Relaxed structures: I4/mmm Y2BiO2(001) on Pm-3m BaSnO3(100)

5 cells of Y2BiO2(001) on 4 of BaSnO3(100), with [120] along [010]; the film is strained by −4.3% and −4.3% in the plane and +3.6% along its normal. The learned potential PET-MAD placed the film on the substrate, for up to three pairs of terminations. DFT then relaxed up to 6 Å on each side of the interface, with the rest of the substrate held and the rest of the film rigid, and the same atoms of each slab alone.

The interface (20 Ba, 10 Bi, 80 O, 20 Sn and 20 Y atoms), relaxed in r2SCAN+rVV10:
150
Lattice="8.2465 0 0 0 8.2465 0 0 0 46.08" pbc="T T F"
O 2.059 2.06 6.716
O 6.182 2.06 6.716
O 2.059 6.183 6.716
O 6.182 6.183 6.716
Ba 0.001 4.122 6.841
Ba 4.125 4.122 6.841
Ba 0.001 8.245 6.841
Ba 4.125 8.245 6.841
O 0 2.06 8.777
Sn 2.061 2.059 8.755
O 4.123 2.06 8.777
Sn 6.184 2.059 8.755
O 2.062 4.122 8.777
O 6.185 4.122 8.777
O 0 6.183 8.777
Sn 2.061 6.183 8.755
O 4.123 6.183 8.777
Sn 6.184 6.183 8.755
O 2.062 8.245 8.777
O 6.185 8.245 8.777
O 2.061 2.062 10.826
O 6.184 2.062 10.826
O 2.061 6.185 10.826
O 6.184 6.185 10.826
Ba 4.121 4.12 10.855
Ba 8.244 4.12 10.855
Ba 4.121 8.244 10.855
Ba 8.244 8.244 10.855
O 2.062 0 12.889
O 6.185 0 12.889
O 0 2.062 12.889
Sn 2.062 2.062 12.889
O 4.123 2.062 12.889
Sn 6.185 2.062 12.889
O 2.062 4.123 12.889
O 6.185 4.123 12.889
O 0 6.185 12.889
Sn 2.062 6.185 12.889
O 4.123 6.185 12.889
Sn 6.185 6.185 12.889
Ba 0 0 14.951
Ba 4.123 0 14.951
O 2.062 2.062 14.951
O 6.185 2.062 14.951
Ba 0 4.123 14.951
Ba 4.123 4.123 14.951
O 2.062 6.185 14.951
O 6.185 6.185 14.951
O 2.062 0 17.013
O 6.185 0 17.013
O 0 2.062 17.013
Sn 2.062 2.062 17.013
O 4.123 2.062 17.013
Sn 6.185 2.062 17.013
O 2.062 4.123 17.013
O 6.185 4.123 17.013
O 0 6.185 17.013
Sn 2.062 6.185 17.013
O 4.123 6.185 17.013
Sn 6.185 6.185 17.013
Ba 0 0 19.074
Ba 4.123 0 19.074
O 2.062 2.062 19.074
O 6.185 2.062 19.074
Ba 0 4.123 19.074
Ba 4.123 4.123 19.074
O 2.062 6.185 19.074
O 6.185 6.185 19.074
Sn 2.082 2.077 21.133
Sn 6.179 2.062 21.149
Sn 2.048 6.212 21.149
Sn 6.166 6.169 21.128
O 2.104 0.02 21.242
O 0.014 2.042 21.248
O 4.129 2.113 21.2
O 6.205 4.115 21.161
O 8.232 6.237 21.182
O 2.047 4.148 21.259
O 4.104 6.171 21.314
O 6.134 8.234 21.275
Ba 0.016 4.172 23.116
Ba 0.003 8.228 23.129
Ba 4.111 0.007 23.246
Ba 4.053 4.176 23.224
O 2.216 2.107 23.297
O 6.165 2.09 23.311
O 6.224 5.952 23.27
O 1.875 6.275 23.44
Sn 6.039 6.028 25.249
Sn 6.428 1.865 25.318
Sn 1.986 2.261 25.268
O 0.033 2.796 25.416
O 4.113 6.584 25.364
O 6.601 8.008 25.388
Sn 1.854 6.41 25.501
O 1.311 0.364 25.6
O 2.295 4.203 25.741
O 7.953 5.766 25.857
O 3.629 1.72 26.273
O 5.472 4.437 26.351
Y 0.405 4.151 27.482
Y 3.815 5.56 27.601
Y 7.277 7.435 27.641
Y 2.303 0.61 27.772
Y 5.207 2.532 27.811
O 1.294 2.387 28.577
O 5.534 6.545 28.618
O 6.288 0.809 28.736
O 7.058 3.308 28.783
O 2.08 4.832 28.776
O 7.956 5.749 28.837
O 3.084 7.233 28.931
O 0.566 8.175 28.933
O 3.763 1.543 29.123
O 4.519 4.107 29.098
Y 7.924 1.661 29.9
Y 2.806 3.23 30.047
Y 6.3 4.947 29.974
Y 1.368 6.469 30.027
Y 4.74 8.106 30.006
Bi 2.144 0.754 32.343
Bi 5.443 2.403 32.343
Bi 0.495 4.053 32.343
Bi 3.793 5.702 32.343
Bi 7.092 7.351 32.343
Y 7.91 1.578 34.619
Y 2.962 3.228 34.619
Y 6.26 4.877 34.619
Y 1.312 6.526 34.619
Y 4.611 8.175 34.619
O 6.263 0.752 35.758
O 3.79 1.578 35.758
O 1.315 2.401 35.758
O 7.088 3.227 35.758
O 4.614 4.05 35.758
O 2.14 4.876 35.758
O 7.912 5.699 35.758
O 5.439 6.526 35.758
O 2.965 7.349 35.758
O 0.491 8.175 35.758
Y 2.141 0.751 36.962
Y 5.439 2.401 36.962
Y 0.491 4.05 36.962
Y 3.79 5.699 36.962
Y 7.089 7.348 36.962
Bi 7.915 1.583 39.435
Bi 2.967 3.232 39.435
Bi 6.266 4.882 39.435
Bi 1.318 6.531 39.435
Bi 4.616 8.18 39.435

The strained slab of I4/mmm Y2BiO2(001) alone (10 Bi, 20 O and 20 Y atoms), relaxed in r2SCAN+rVV10:
50
Lattice="8.2465 0 0 0 8.2465 0 0 0 25.6" pbc="T T F"
Y 2.128 0.778 6.985
Y 5.427 2.427 6.985
Y 0.479 4.076 6.985
Y 3.777 5.726 6.985
Y 7.076 7.375 6.985
O 6.252 0.778 8.088
O 3.777 1.603 8.088
O 1.304 2.427 8.088
O 7.075 3.252 8.088
O 4.603 4.077 8.088
O 2.127 4.902 8.088
O 7.901 5.726 8.088
O 5.426 6.551 8.088
O 2.953 7.375 8.088
O 0.478 8.2 8.088
Y 7.9 1.603 9.329
Y 2.953 3.253 9.329
Y 6.251 4.902 9.329
Y 1.303 6.551 9.329
Y 4.602 8.2 9.329
Bi 2.128 0.778 11.501
Bi 5.426 2.428 11.501
Bi 0.478 4.077 11.501
Bi 3.777 5.726 11.501
Bi 7.076 7.376 11.501
Y 7.893 1.603 13.777
Y 2.945 3.252 13.777
Y 6.244 4.901 13.777
Y 1.296 6.551 13.777
Y 4.595 8.2 13.777
O 6.247 0.776 14.915
O 3.773 1.602 14.916
O 1.299 2.425 14.915
O 7.072 3.251 14.916
O 4.598 4.074 14.915
O 2.124 4.901 14.916
O 7.896 5.724 14.915
O 5.423 6.55 14.916
O 2.948 7.373 14.915
O 0.475 8.199 14.916
Y 2.124 0.776 16.119
Y 5.423 2.425 16.119
Y 0.475 4.074 16.119
Y 3.774 5.723 16.119
Y 7.072 7.373 16.119
Bi 7.899 1.607 18.593
Bi 2.951 3.257 18.593
Bi 6.249 4.906 18.593
Bi 1.301 6.555 18.593
Bi 4.6 8.204 18.593
